Relaxed structures: I4/mmm MoSi2(001) on I-42m Cu2ZnSiTe4(001)

13 cells of MoSi2(001) on 4 of Cu2ZnSiTe4(001), with [2-30] along [100]; the film is strained by +3.2% and +3.2% in the plane and −0.5% along its normal. The learned potential PET-MAD placed the film on the substrate, for up to three pairs of terminations. DFT then relaxed up to 6 Å on each side of the interface, with the rest of the substrate held and the rest of the film rigid, and the same atoms of each slab alone.

The interface (32 Cu, 39 Mo, 94 Si, 64 Te and 16 Zn atoms), relaxed in r2SCAN+rVV10:
245
Lattice="11.9041 0 0 0 11.9041 0 0 0 48" pbc="T T F"
Cu 2.96 0.035 7.113
Cu 8.912 0.035 7.113
Cu 2.96 5.987 7.113
Cu 8.912 5.987 7.113
Te 4.754 1.608 7.249
Te 10.706 1.608 7.249
Te 1.218 4.357 7.249
Te 7.17 4.357 7.249
Te 4.754 7.56 7.249
Te 10.706 7.56 7.249
Te 1.218 10.309 7.249
Te 7.17 10.309 7.249
Si 5.948 -0.001 8.823
Si 11.9 -0.001 8.823
Zn 2.974 2.969 8.751
Zn 8.926 2.969 8.751
Si 5.948 5.951 8.823
Si 11.9 5.951 8.823
Zn 2.974 8.921 8.751
Zn 8.926 8.921 8.751
Te 4.487 4.514 10.348
Te 10.439 4.514 10.348
Te 4.487 10.466 10.348
Te 10.439 10.466 10.348
Te 1.46 1.437 10.351
Te 7.412 1.437 10.351
Te 1.46 7.389 10.351
Te 7.412 7.389 10.351
Cu 2.976 0 11.778
Cu 8.928 0 11.778
Cu 0 2.976 11.778
Cu 5.952 2.976 11.778
Cu 2.976 5.952 11.778
Cu 8.928 5.952 11.778
Cu 0 8.928 11.778
Cu 5.952 8.928 11.778
Te 4.416 1.536 13.203
Te 10.368 1.536 13.203
Te 1.536 4.416 13.203
Te 7.488 4.416 13.203
Te 4.416 7.488 13.203
Te 10.368 7.488 13.203
Te 1.536 10.368 13.203
Te 7.488 10.368 13.203
Zn 0 0 14.739
Zn 5.952 0 14.739
Si 2.976 2.976 14.739
Si 8.928 2.976 14.739
Zn 0 5.952 14.739
Zn 5.952 5.952 14.739
Si 2.976 8.928 14.739
Si 8.928 8.928 14.739
Te 1.536 1.536 16.275
Te 7.488 1.536 16.275
Te 4.416 4.416 16.275
Te 10.368 4.416 16.275
Te 1.536 7.488 16.275
Te 7.488 7.488 16.275
Te 4.416 10.368 16.275
Te 10.368 10.368 16.275
Cu 2.976 0 17.701
Cu 8.928 0 17.701
Cu 0 2.976 17.701
Cu 5.952 2.976 17.701
Cu 2.976 5.952 17.701
Cu 8.928 5.952 17.701
Cu 0 8.928 17.701
Cu 5.952 8.928 17.701
Te 4.512 1.44 19.126
Te 10.464 1.44 19.126
Te 1.44 4.512 19.126
Te 7.392 4.512 19.126
Te 4.512 7.392 19.126
Te 10.464 7.392 19.126
Te 1.44 10.464 19.126
Te 7.392 10.464 19.126
Si 0 0 20.662
Si 5.952 0 20.662
Zn 2.976 2.976 20.662
Zn 8.928 2.976 20.662
Si 0 5.952 20.662
Si 5.952 5.952 20.662
Zn 2.976 8.928 20.662
Zn 8.928 8.928 20.662
Te 1.44 1.44 22.198
Te 7.392 1.44 22.198
Te 4.512 4.512 22.198
Te 10.464 4.512 22.198
Te 1.44 7.392 22.198
Te 7.392 7.392 22.198
Te 4.512 10.464 22.198
Te 10.464 10.464 22.198
Cu 2.976 0 23.623
Cu 8.928 0 23.623
Cu 0 2.976 23.623
Cu 5.952 2.976 23.623
Cu 2.976 5.952 23.623
Cu 8.928 5.952 23.623
Cu 0 8.928 23.623
Cu 5.952 8.928 23.623
Te 4.424 1.532 25.006
Te 1.541 4.409 25.048
Te 7.51 4.404 25.024
Te 4.393 7.5 25.025
Te 10.362 7.496 25.048
Te 7.479 10.373 25.005
Te 10.402 1.508 25.082
Te 1.502 10.395 25.083
Zn 5.952 0.001 26.517
Zn 5.949 5.949 26.5
Si 3.037 2.992 26.567
Si 8.978 3.007 26.586
Zn 11.901 5.949 26.582
Si 2.923 8.894 26.588
Si 8.865 8.914 26.566
Zn 0.002 0.001 26.719
Te 7.581 1.408 28.054
Te 4.413 4.499 28.112
Te 7.486 7.407 28.108
Te 4.321 10.496 28.053
Te 1.602 1.611 28.207
Te 10.274 4.546 28.182
Te 1.624 7.355 28.184
Te 10.305 10.29 28.203
Cu 5.786 2.727 29.417
Cu 6.112 9.177 29.419
Cu 0.385 3.54 29.48
Cu 11.502 8.346 29.478
Si 1.393 5.113 30.836
Si 5.941 5.94 30.829
Si 10.491 6.773 30.835
Si 2.218 0.425 30.894
Si 6.892 1.361 30.939
Si 11.327 2.144 30.949
Si 4.07 3.265 30.931
Si 8.634 4.069 30.885
Si 3.247 7.815 30.886
Si 7.816 8.618 30.932
Si 4.986 10.525 30.939
Si 9.663 11.459 30.893
Si 0.556 9.741 30.951
Mo 4.553 0.897 32.036
Mo 7.328 10.988 32.032
Mo 9.129 1.835 32.097
Mo 1.798 2.752 32.079
Mo 6.368 3.649 32.104
Mo 10.993 4.554 32.074
Mo 3.635 5.52 32.07
Mo 8.248 6.364 32.069
Mo 0.889 7.331 32.075
Mo 5.514 8.235 32.102
Mo 10.084 9.132 32.079
Mo 2.753 10.049 32.097
Mo 11.892 11.894 32.114
Si 1.353 5.053 33.333
Si 5.941 5.942 33.338
Si 10.529 6.831 33.333
Si 2.285 0.472 33.365
Si 6.833 1.372 33.377
Si 11.447 2.298 33.38
Si 4.094 3.205 33.369
Si 8.692 4.104 33.36
Si 3.19 7.78 33.36
Si 7.788 8.679 33.369
Si 0.435 9.586 33.38
Si 5.048 10.512 33.377
Si 9.596 11.412 33.365
Si 4.562 0.904 34.635
Si 9.142 1.818 34.649
Si 1.822 2.748 34.639
Si 6.396 3.661 34.646
Si 10.974 4.577 34.64
Si 3.648 5.489 34.639
Si 8.234 6.396 34.639
Si 0.908 7.307 34.64
Si 5.486 8.223 34.645
Si 10.059 9.137 34.639
Si 2.74 10.066 34.65
Si 7.319 10.98 34.635
Si 11.893 11.894 34.658
Mo 2.278 0.448 35.926
Mo 6.856 1.363 35.926
Mo 11.435 2.279 35.926
Mo 4.109 3.195 35.926
Mo 8.688 4.111 35.926
Mo 1.362 5.026 35.926
Mo 5.941 5.942 35.926
Mo 10.519 6.858 35.926
Mo 3.194 7.773 35.926
Mo 7.772 8.689 35.926
Mo 0.447 9.605 35.926
Mo 5.025 10.521 35.926
Mo 9.604 11.436 35.926
Si 4.568 0.907 37.191
Si 9.147 1.823 37.191
Si 1.821 2.738 37.191
Si 6.399 3.654 37.191
Si 10.978 4.57 37.191
Si 3.652 5.486 37.191
Si 8.231 6.401 37.191
Si 0.905 7.317 37.191
Si 5.484 8.233 37.191
Si 10.062 9.148 37.191
Si 2.737 10.064 37.191
Si 7.315 10.98 37.191
Si 11.894 11.895 37.191
Si 2.283 0.45 38.47
Si 6.861 1.365 38.47
Si 11.44 2.281 38.47
Si 4.114 3.197 38.47
Si 8.692 4.113 38.47
Si 1.367 5.028 38.47
Si 5.945 5.944 38.47
Si 10.524 6.86 38.47
Si 3.198 7.775 38.47
Si 7.777 8.691 38.47
Si 0.451 9.607 38.47
Si 5.03 10.522 38.47
Si 9.608 11.438 38.47
Mo 4.57 0.905 39.739
Mo 9.149 1.821 39.739
Mo 1.823 2.737 39.739
Mo 6.402 3.652 39.739
Mo 10.98 4.568 39.739
Mo 3.655 5.484 39.739
Mo 8.233 6.399 39.739
Mo 0.908 7.315 39.739
Mo 5.486 8.231 39.739
Mo 10.065 9.147 39.739
Mo 2.739 10.062 39.739
Mo 7.318 10.978 39.739
Mo 11.896 11.894 39.739
Si 2.284 0.447 40.928
Si 6.863 1.363 40.928
Si 11.441 2.279 40.928
Si 4.115 3.195 40.928
Si 8.694 4.11 40.928
Si 1.368 5.026 40.928
Si 5.947 5.942 40.928
Si 10.525 6.857 40.928
Si 3.2 7.773 40.928
Si 7.778 8.689 40.928
Si 0.453 9.604 40.928
Si 5.031 10.52 40.928
Si 9.61 11.436 40.928

The strained slab of I4/mmm MoSi2(001) alone (39 Mo and 78 Si atoms), relaxed in r2SCAN+rVV10:
117
Lattice="11.9041 0 0 0 11.9041 0 0 0 23.04" pbc="T T F"
Si 2.275 0.449 6.53
Si 6.854 1.364 6.53
Si 11.432 2.28 6.53
Si 4.107 3.196 6.53
Si 8.685 4.111 6.53
Si 1.36 5.027 6.53
Si 5.938 5.943 6.53
Si 10.517 6.858 6.53
Si 3.191 7.774 6.53
Si 7.769 8.69 6.53
Si 0.444 9.606 6.53
Si 5.022 10.521 6.53
Si 9.601 11.437 6.53
Mo 4.564 0.906 7.68
Mo 9.143 1.822 7.68
Mo 1.817 2.738 7.68
Mo 6.396 3.654 7.68
Mo 10.974 4.569 7.68
Mo 3.649 5.485 7.68
Mo 8.227 6.401 7.68
Mo 0.902 7.316 7.68
Mo 5.48 8.232 7.68
Mo 10.059 9.148 7.68
Mo 2.733 10.063 7.68
Mo 7.311 10.979 7.68
Mo 11.89 11.895 7.68
Si 2.275 0.449 8.967
Si 6.854 1.364 8.967
Si 11.432 2.28 8.967
Si 4.107 3.196 8.967
Si 8.685 4.112 8.967
Si 1.36 5.027 8.967
Si 5.938 5.943 8.967
Si 10.517 6.859 8.967
Si 3.191 7.774 8.967
Si 7.77 8.69 8.967
Si 0.444 9.606 8.967
Si 5.022 10.521 8.967
Si 9.601 11.437 8.967
Si 4.565 0.907 10.238
Si 9.143 1.822 10.238
Si 1.818 2.738 10.238
Si 6.396 3.654 10.238
Si 10.975 4.569 10.238
Si 3.649 5.485 10.238
Si 8.228 6.401 10.238
Si 0.902 7.316 10.238
Si 5.481 8.232 10.238
Si 10.059 9.148 10.238
Si 2.733 10.063 10.238
Si 7.312 10.979 10.238
Si 11.89 11.895 10.238
Mo 2.276 0.448 11.525
Mo 6.854 1.364 11.525
Mo 11.432 2.28 11.525
Mo 4.107 3.196 11.525
Mo 8.685 4.111 11.525
Mo 1.36 5.027 11.525
Mo 5.938 5.943 11.525
Mo 10.517 6.858 11.525
Mo 3.191 7.774 11.525
Mo 7.77 8.69 11.525
Mo 0.444 9.605 11.525
Mo 5.023 10.521 11.525
Mo 9.601 11.437 11.525
Si 4.566 0.908 12.79
Si 9.144 1.823 12.79
Si 1.819 2.739 12.79
Si 6.397 3.655 12.79
Si 10.976 4.57 12.79
Si 3.65 5.486 12.79
Si 8.228 6.402 12.79
Si 0.903 7.318 12.79
Si 5.481 8.233 12.79
Si 10.06 9.149 12.79
Si 2.734 10.065 12.79
Si 7.313 10.98 12.79
Si 11.891 11.896 12.79
Si 2.28 0.45 14.069
Si 6.859 1.366 14.069
Si 11.437 2.282 14.069
Si 4.111 3.197 14.069
Si 8.69 4.113 14.069
Si 1.364 5.029 14.069
Si 5.943 5.945 14.069
Si 10.521 6.86 14.069
Si 3.196 7.776 14.069
Si 7.774 8.692 14.069
Si 0.449 9.607 14.069
Si 5.027 10.523 14.069
Si 9.606 11.439 14.069
Mo 4.568 0.906 15.338
Mo 9.146 1.822 15.338
Mo 1.821 2.737 15.338
Mo 6.399 3.653 15.338
Mo 10.978 4.569 15.338
Mo 3.652 5.484 15.338
Mo 8.231 6.4 15.338
Mo 0.905 7.316 15.338
Mo 5.484 8.232 15.338
Mo 10.062 9.147 15.338
Mo 2.736 10.063 15.338
Mo 7.315 10.979 15.338
Mo 11.893 11.894 15.338
Si 2.282 0.448 16.527
Si 6.86 1.364 16.527
Si 11.439 2.279 16.527
Si 4.113 3.195 16.527
Si 8.691 4.111 16.527
Si 1.366 5.027 16.527
Si 5.944 5.942 16.527
Si 10.523 6.858 16.527
Si 3.197 7.774 16.527
Si 7.776 8.689 16.527
Si 0.45 9.605 16.527
Si 5.029 10.521 16.527
Si 9.607 11.436 16.527
